Relaxed structures: CdS0.25Se0.75/AlSb on InAs(110)

Each layer is strained to the substrate's lattice, and an alloy is one quasirandom cell.

Bulk CdS0.25Se0.75, strained in its (110) plane (16 Cd, 4 S and 12 Se atoms), relaxed in r2SCAN+rVV10:
32
Lattice="8.6069 0 0 0 12.172 0 0 0 8.507" pbc="T T T"
S 2.143 4.553 1.079
Se 6.463 4.558 1.079
Cd 0.065 6.039 1.063
Cd 4.238 6.027 1.069
S 2.137 10.669 1.071
Se 6.469 10.684 1.071
Cd 4.24 12.112 1.067
Cd 0.064 12.168 1.122
Cd 2.093 3.029 3.131
S 0.033 1.507 3.181
Se 4.276 1.518 3.182
Cd 6.519 2.947 3.186
Se 0.037 7.634 3.175
Se 4.265 7.632 3.175
Cd 6.454 9.109 3.185
Cd 2.151 9.234 3.191
Cd 0.069 0.01 5.256
Se 2.144 4.546 5.303
Se 6.463 4.549 5.301
Cd 0.007 6.096 5.318
Cd 4.296 6.082 5.312
S 2.137 10.672 5.309
Se 6.469 10.685 5.309
Cd 4.235 12.126 5.312
Cd 6.459 3.002 7.447
Cd 6.459 9.123 7.449
Cd 2.145 9.247 7.443
Se 0.031 1.501 7.45
Se 4.273 1.509 7.451
Cd 2.148 3.086 7.505
Se 0.037 7.636 7.459
Se 4.265 7.634 7.459

A superlattice of the two layers (32 Al, 32 Cd, 8 S, 32 Sb and 24 Se atoms), relaxed in r2SCAN:
128
Lattice="8.6069 0 0 0 12.172 0 0 0 34.5964" pbc="T T T"
Cd 4.239 5.948 0.931
Cd 0.063 5.962 0.917
Cd 4.238 12.048 0.9
S 2.144 4.376 0.983
Se 6.462 4.4 1.039
S 2.139 10.496 1.001
Se 6.468 10.529 1.011
Cd 0.066 12.103 0.975
Cd 6.515 2.7 3.127
Cd 2.096 2.794 3.058
Cd 6.454 8.874 3.116
Cd 2.152 9.002 3.146
S 0.036 1.281 3.172
Se 4.273 1.282 3.162
Se 0.039 7.408 3.162
Se 4.265 7.408 3.168
Se 2.145 4.324 5.232
Se 6.463 4.324 5.24
Se 6.469 10.459 5.248
Cd 0.006 5.877 5.313
Cd 4.299 5.863 5.31
S 2.137 10.451 5.262
Cd 4.238 11.908 5.308
Cd 0.066 11.962 5.253
Se 0.029 1.286 7.443
Se 4.274 1.29 7.449
Cd 6.457 2.794 7.403
Cd 2.15 2.876 7.449
Cd 6.458 8.909 7.403
Cd 2.146 9.025 7.402
Se 0.034 7.413 7.459
Se 4.268 7.411 7.459
S 2.142 4.336 9.547
S 2.139 10.449 9.543
Se 6.461 4.337 9.559
Cd 0.06 5.828 9.589
Cd 4.239 5.814 9.592
Se 6.468 10.458 9.552
Cd 0.061 11.949 9.627
Cd 4.243 11.901 9.59
Cd 2.092 2.813 11.599
S 0.034 1.284 11.699
Se 4.271 1.294 11.722
Cd 6.517 2.717 11.662
Se 0.038 7.405 11.721
Se 4.262 7.403 11.717
Cd 6.453 8.879 11.668
Cd 2.151 9.012 11.659
Se 2.14 4.314 13.782
Se 6.465 4.314 13.784
S 2.135 10.462 13.769
Se 6.469 10.461 13.794
Cd 0.058 11.955 13.784
Cd 4.301 5.831 13.856
Cd 0.001 5.855 13.875
Cd 4.242 11.897 13.864
Se 0.005 1.35 15.98
Se 4.298 1.354 16.004
Se 0.012 7.481 16.003
Se 4.29 7.476 15.983
Cd 2.149 9.135 15.979
Cd 2.149 2.973 16.08
Cd 6.458 2.967 16.079
Cd 6.455 9.081 16.073
Al 0.004 0.158 18.102
Al 4.299 0.161 18.119
Al 0.005 6.259 18.107
Al 4.299 6.264 18.097
Sb 2.153 4.742 18.18
Sb 6.454 4.749 18.17
Sb 2.153 10.814 18.162
Sb 6.454 10.826 18.192
Sb 0 1.719 20.277
Sb 4.304 1.721 20.288
Sb 4.305 7.799 20.286
Sb 8.606 7.799 20.291
Al 2.152 3.263 20.37
Al 6.456 3.268 20.362
Al 2.152 9.34 20.359
Al 6.456 9.345 20.376
Al 0.001 0.217 22.489
Al 4.303 0.216 22.493
Al 0.001 6.299 22.498
Al 4.304 6.299 22.495
Sb 2.152 10.845 22.548
Sb 2.152 4.758 22.562
Sb 6.456 4.758 22.558
Sb 6.456 10.847 22.562
Sb 0.002 1.713 24.698
Sb 4.302 1.714 24.697
Sb 0.002 7.802 24.698
Sb 4.303 7.801 24.698
Al 2.152 9.347 24.749
Al 2.152 3.256 24.755
Al 6.456 3.253 24.75
Al 6.456 9.342 24.752
Al 0.001 0.215 26.897
Al 4.303 0.213 26.892
Sb 6.456 4.757 26.946
Al 0.001 6.299 26.892
Al 4.303 6.298 26.894
Sb 6.456 10.846 26.945
Sb 2.152 4.756 26.954
Sb 2.152 10.843 26.953
Sb 4.306 1.718 29.081
Sb 8.605 1.716 29.093
Sb 4.306 7.804 29.085
Sb 8.605 7.805 29.081
Al 6.455 9.349 29.15
Al 2.152 3.255 29.16
Al 6.456 3.264 29.156
Al 2.152 9.342 29.162
Al 0.007 0.211 31.28
Al 4.297 0.218 31.266
Al 0.007 6.308 31.268
Al 4.297 6.314 31.278
Sb 2.153 4.76 31.368
Sb 6.455 4.767 31.367
Sb 2.154 10.835 31.38
Sb 6.453 10.844 31.362
Sb 4.286 1.704 33.448
Sb 0.018 1.698 33.467
Al 6.458 3.19 33.531
Sb 0.019 7.784 33.458
Sb 4.285 7.784 33.476
Al 6.459 9.274 33.531
Al 2.15 3.243 33.575
Al 2.148 9.331 33.605
